Relaxed surfaces of P3O7 (Pnma)

Miller indices refer to the conventional cell with roughly a = 27.5 Å, b = 4.9 Å, c = 7.2 Å. A slab's termination, or an adsorbate's site, needn't be the most stable one. Unless it was free, the lattice is the bulk crystal's, which may come from another functional.

A (100) slab (56 O and 24 P atoms), relaxed in r2SCAN+rVV10:
80
Lattice="4.8969 0 0 0 7.1455 0 0 0 39.4467" pbc="T T F"
P 3.673 1.982 6.816
O 0.003 0.97 7.172
O 2.445 0.97 7.172
O 3.673 5.273 7.26
P 1.224 0.907 8.171
O 3.673 2.871 8.204
P 3.673 4.427 8.437
O 1.224 6.507 8.524
O 1.224 1.867 9.253
O 0.012 4.559 9.41
O 2.437 4.559 9.41
P 1.224 5.506 9.733
O 3.673 0.075 10.082
O 1.224 6.017 11.095
P 3.673 0.596 11.44
O 2.458 1.545 11.757
O 4.887 1.545 11.757
O 3.673 4.234 11.869
O 3.673 6.727 12.645
P 1.224 1.605 12.74
P 3.673 5.177 12.962
O 1.224 3.155 13.056
O 1.224 0.662 13.833
O 0.01 5.118 13.944
O 2.439 5.118 13.944
P 1.224 4.169 14.26
O 3.673 2.447 14.602
O 1.224 3.646 15.618
P 3.673 1.94 15.966
O 2.461 0.992 16.289
O 4.885 0.992 16.289
O 3.673 5.45 16.441
O 3.673 2.941 17.173
P 1.224 0.844 17.256
P 3.673 4.493 17.525
O 1.224 6.441 17.486
O 1.224 1.684 18.442
O 0.006 4.537 18.505
O 2.442 4.537 18.505
P 1.224 5.551 18.884
P 3.673 1.595 20.563
O 2.455 2.608 20.941
O 4.891 2.608 20.941
O 3.673 5.462 21.005
P 1.224 2.652 21.922
O 3.673 0.704 21.96
P 3.673 6.301 22.191
O 1.224 4.204 22.274
O 1.224 1.695 23.006
O 0.012 6.153 23.157
O 2.436 6.153 23.157
P 1.224 5.205 23.48
O 3.673 3.5 23.829
O 1.224 4.698 24.845
P 3.673 2.976 25.186
O 2.458 2.028 25.502
O 4.887 2.028 25.502
O 3.673 6.483 25.614
O 3.673 3.99 26.391
P 1.224 1.968 26.485
P 3.673 5.541 26.707
O 1.224 0.418 26.802
O 1.224 2.912 27.577
O 0.01 5.601 27.69
O 2.439 5.601 27.69
P 1.224 6.549 28.006
O 3.673 1.128 28.351
O 1.224 7.07 29.365
P 3.673 1.64 29.714
O 2.46 2.587 30.036
O 4.885 2.587 30.036
O 3.673 5.278 30.194
O 3.673 0.638 30.923
P 1.224 2.718 31.01
O 1.224 4.274 31.243
P 3.673 6.238 31.275
O 1.224 1.873 32.187
O 2.452 6.176 32.274
O 4.894 6.176 32.274
P 1.224 5.163 32.631
